Relaxed crystal structures

Cu6Mg3As4S12 (R3), relaxed in HSE06:
{"group": "R3", "cell": {"a": 13.668, "c": 9.361}, "sites": [["As", "3a", 0, 0, 0.229], ["As", "9b", 0.5447, 0.1664, 0.2582], ["Cu", "9b", 0.2191, 0.9258, 0.239], ["Cu", "9b", 0.7771, 0.0885, 0.2396], ["Mg", "9b", 0.4557, 0.8498, 0.2546], ["S", "9b", 0.2358, 0.9342, -0.0078], ["S", "9b", 0.7753, 0.071, -0.0089], ["S", "9b", 0.5341, 0.1367, 0.0123], ["S", "9b", 0.4608, 0.8345, 0.9953]]}

K3Cu3As2S6 (R32), relaxed in HSE06:
{"group": "R32", "cell": {"a": 11.432, "c": 12.766}, "sites": [["K", "9d", 0.6474, 0, 0], ["Cu", "9d", 0.1547, 0, 0], ["As", "6c", 0, 0, 0.2284], ["S", "18f", 0.1179, -0.0878, 0.155]]}

K3Cu3As2S6 (P-1), relaxed in HSE06:
{"group": "P-1", "cell": {"a": 7.177, "b": 7.638, "c": 8.61, "alpha": 83.23, "beta": 109.98, "gamma": 118.48}, "sites": [["K", "1a", 0, 0, 0], ["K", "2i", 0.4226, 0.2352, 0.5484], ["Cu", "1d", 0.5, 0, 0], ["Cu", "1c", 0, 0.5, 0], ["Cu", "1e", 0.5, 0.5, 0], ["As", "2i", 0.8303, 0.3693, 0.3432], ["S", "2i", 0.4997, 0.0925, 0.2257], ["S", "2i", 1.0783, 0.373, 0.2375], ["S", "2i", 0.7686, 0.6255, 0.2304]]}

Na3Cu3As2S6 (I-43m), relaxed in HSE06:
{"group": "I-43m", "cell": {"a": 11.729}, "sites": [["Na", "12d", 0.25, 0.5, 0], ["Cu", "12e", 0.3343, 0, 0], ["As", "8c", 0.1482, 0.1482, 0.1482], ["S", "24g", 0.1295, 0.1295, 0.3397]]}

Li4Cu6Mg2As4S13 (I-42m), relaxed in HSE06:
{"group": "I-42m", "cell": {"a": 10.487, "c": 10.634}, "sites": [["Li", "8g", 0.2425, 0, 0.5], ["Mg", "4d", 0, 0.5, 0.25], ["Cu", "4e", 0, 0, 0.2129], ["Cu", "8f", 0.2161, 0, 0], ["As", "8i", 0.2525, 0.2525, 0.2565], ["S", "8i", 0.1172, 0.1172, 0.3466], ["S", "16j", 0.3498, 0.1202, 0.1163], ["S", "2a", 0, 0, 0]]}

Na4Cu6Mg2As4S13 (I-42m), relaxed in HSE06:
{"group": "I-42m", "cell": {"a": 10.647, "c": 11.548}, "sites": [["Na", "8g", 0.2464, 0, 0.5], ["Mg", "4d", 0, 0.5, 0.25], ["Cu", "4e", 0, 0, 0.196], ["Cu", "8f", 0.2142, 0, 0], ["As", "8i", 0.2426, 0.2426, 0.2477], ["S", "8i", 0.1102, 0.1102, 0.3287], ["S", "16j", 0.3405, 0.1062, 0.1236], ["S", "2a", 0, 0, 0]]}

Na4Cu6Cd2As4S13 (I-42m), relaxed in HSE06:
{"group": "I-42m", "cell": {"a": 10.785, "c": 11.488}, "sites": [["Na", "8g", 0.2449, 0, 0.5], ["Cd", "4d", 0, 0.5, 0.25], ["Cu", "4e", 0, 0, 0.1969], ["Cu", "8f", 0.2109, 0, 0], ["As", "8i", 0.2409, 0.2409, 0.2465], ["S", "8i", 0.11, 0.11, 0.3278], ["S", "16j", 0.3371, 0.1094, 0.1192], ["S", "2a", 0, 0, 0]]}

Li4Ca2Cu6As4S13 (I-42m), relaxed in HSE06:
{"group": "I-42m", "cell": {"a": 10.922, "c": 10.528}, "sites": [["Li", "8g", 0.2365, 0, 0.5], ["Ca", "4d", 0, 0.5, 0.25], ["Cu", "4e", 0, 0, 0.2154], ["Cu", "8f", 0.2082, 0, 0], ["As", "8i", 0.2478, 0.2478, 0.2465], ["S", "8i", 0.1172, 0.1172, 0.3412], ["S", "16j", 0.3406, 0.1251, 0.1025], ["S", "2a", 0, 0, 0]]}

Na4Cu6Mg2As4SeS12 (I-42m), relaxed in r2SCAN:
{"group": "I-42m", "cell": {"a": 10.651, "c": 11.528}, "sites": [["Na", "8g", 0.2466, 0, 0.5], ["Mg", "4d", 0, 0.5, 0.25], ["Cu", "4e", 0, 0, 0.2052], ["Cu", "8f", 0.2251, 0, 0], ["As", "8i", 0.2442, 0.2442, 0.2496], ["S", "8i", 0.1109, 0.1109, 0.3301], ["S", "16j", 0.3423, 0.1069, 0.1233], ["Se", "2a", 0, 0, 0]]}

Na2Li2Cu6Mg2As4S13 (I222), relaxed in HSE06:
{"group": "I222", "cell": {"a": 10.773, "b": 10.392, "c": 11.069}, "sites": [["Li", "4f", 0.2534, 0, 0.5], ["Na", "4h", 0.5, 0.2672, 0], ["Mg", "4j", 0, 0.5, 0.249], ["Cu", "4e", 0.2113, 0, 0], ["Cu", "4g", 0, 0.2183, 0], ["Cu", "4i", 0, 0, 0.2048], ["As", "8k", 0.2499, 0.2447, 0.2518], ["S", "8k", 0.3449, 0.1099, 0.1198], ["S", "8k", 0.1166, 0.3454, 0.1195], ["S", "8k", 0.1265, 0.1003, 0.3368], ["S", "2a", 0, 0, 0]]}

Li2Cu8Mg2As4S13 (I222), relaxed in r2SCAN:
{"group": "I222", "cell": {"a": 10.315, "b": 10.476, "c": 10.318}, "sites": [["Li", "4f", 0.2385, 0, 0.5], ["Cu", "4h", 0.5, 0.2512, 0], ["Mg", "4j", 0, 0.5, 0.2525], ["Cu", "4e", 0.2176, 0, 0], ["Cu", "4g", 0, 0.2147, 0], ["Cu", "4i", 0, 0, 0.2173], ["As", "8k", 0.2544, 0.2579, 0.2611], ["S", "8k", 0.3519, 0.1242, 0.1118], ["S", "8k", 0.12, 0.3514, 0.1137], ["S", "8k", 0.111, 0.1229, 0.3526], ["S", "2a", 0, 0, 0]]}
